Relaxed structures: R-3c NaNO3(10-14) on R-3c CaCO3(10-14)

1 cell of NaNO3(10-14) on 1 of CaCO3(10-14), with [1-210] along [1-210]; the film is strained by +2.1% and −0.6% in the plane and +0.8% along its normal. The learned potential PET-MAD placed the film on the substrate, for up to three pairs of terminations. DFT then relaxed up to 6 Å on each side of the interface, with the rest of the substrate held and the rest of the film rigid, and the same atoms of each slab alone.

The slab of R-3c CaCO3(10-14) alone (12 C, 12 Ca and 36 O atoms), relaxed in r2SCAN+rVV10:
60
Lattice="5.0064 0 0 0 8.0444 0 0 0 30.24" pbc="T T F"
O 4.182 1.812 6.861
O 0.812 5.827 6.868
O 1.251 2.42 7.44
O 3.743 6.442 7.44
C 4.97 2.534 7.536
C 0.024 6.555 7.536
Ca 2.519 0.426 7.615
Ca 2.481 4.445 7.617
O 4.492 3.443 8.34
O 0.503 7.471 8.333
O 3.112 0.83 9.811
O 1.89 4.855 9.81
C 2.493 1.647 10.59
O 1.21 1.677 10.597
Ca 4.998 3.685 10.587
C 2.508 5.67 10.591
O 3.791 5.7 10.6
Ca 0.004 7.705 10.586
O 3.162 2.425 11.362
O 1.838 6.445 11.364
O 0.645 3.927 12.834
O 4.361 7.949 12.834
C 0 0.708 13.612
O 1.291 0.708 13.612
Ca 2.503 2.719 13.612
C 0 4.73 13.612
O 3.716 4.73 13.612
Ca 2.503 6.741 13.612
O 4.361 1.512 14.389
O 0.645 5.534 14.389
O 1.858 3.021 15.849
O 3.149 7.043 15.849
Ca 0 1.813 16.627
C 2.503 3.824 16.627
O 3.794 3.824 16.627
Ca 0 5.835 16.627
O 1.212 7.846 16.627
C 2.503 7.846 16.627
O 3.149 0.605 17.404
O 1.858 4.627 17.404
O 0.664 2.111 18.87
O 4.343 6.133 18.87
Ca 2.498 0.855 19.647
O 3.715 2.862 19.629
C 4.999 2.891 19.639
Ca 2.51 4.878 19.648
C 0.008 6.913 19.64
O 1.292 6.884 19.63
O 0.611 3.71 20.419
O 4.396 7.732 20.42
O 1.979 1.096 21.888
O 3.027 5.117 21.891
Ca 4.994 0.073 22.616
Ca 0.013 4.093 22.615
C 2.473 1.999 22.69
C 2.533 6.022 22.69
O 3.764 2.096 22.78
O 1.241 6.117 22.779
O 1.697 2.735 23.367
O 3.306 6.763 23.364

The strained slab of R-3c NaNO3(10-14) alone (14 N, 14 Na and 42 O atoms), relaxed in r2SCAN+rVV10:
70
Lattice="5.0064 0 0 0 8.0444 0 0 0 33.6" pbc="T T F"
O 0.619 0.218 7.13
O 4.386 4.243 7.124
O 3.738 1.041 7.804
N 4.996 1.032 7.82
N 0.008 5.054 7.817
O 1.267 5.062 7.802
Na 2.51 3.059 7.9
Na 2.497 7.08 7.898
O 0.598 1.865 8.544
O 4.407 5.884 8.544
O 3.152 3.49 10.108
O 1.863 7.512 10.108
O 3.76 0.236 10.819
N 2.509 0.253 10.836
Na 0.019 2.241 10.797
O 1.254 4.259 10.819
N 2.505 4.276 10.837
Na 4.994 6.262 10.793
O 1.905 1.059 11.579
O 3.11 5.081 11.58
O 4.37 2.712 12.999
O 0.647 6.728 12.994
Na 2.51 1.373 13.832
N 0.003 3.387 13.837
O 1.265 3.382 13.822
Na 2.508 5.396 13.836
N 0.017 7.408 13.834
O 3.761 7.405 13.822
O 0.65 0.044 14.674
O 4.359 4.053 14.672
O 3.15 1.967 15.961
O 1.866 5.995 15.967
Na 0.005 0.635 16.803
O 1.258 2.644 16.789
N 2.521 2.647 16.801
Na 0.007 4.656 16.799
N 2.506 6.671 16.804
O 3.768 6.666 16.789
O 3.153 3.328 17.642
O 1.856 7.337 17.639
O 4.37 1.235 18.934
O 0.647 5.25 18.928
N 0.003 1.91 19.771
O 1.265 1.905 19.756
Na 2.508 3.918 19.77
N 0.017 5.931 19.768
O 3.761 5.928 19.756
Na 2.51 7.94 19.766
O 4.359 2.576 20.606
O 0.65 6.611 20.608
O 3.116 0.212 22.021
O 1.9 4.232 22.025
O 1.258 1.029 22.775
N 2.508 1.013 22.762
Na 0.017 3.049 22.809
N 2.507 5.037 22.762
O 3.756 5.054 22.775
Na 4.993 7.072 22.813
O 3.15 1.796 23.495
O 1.865 5.827 23.488
O 0.605 3.424 25.063
O 4.411 7.438 25.074
Na 2.519 2.216 25.704
Na 2.489 6.237 25.701
N 0.015 0.226 25.795
O 1.271 0.216 25.806
O 3.741 4.237 25.797
N 4.998 4.247 25.791
O 4.396 1.041 26.484
O 0.614 5.052 26.494
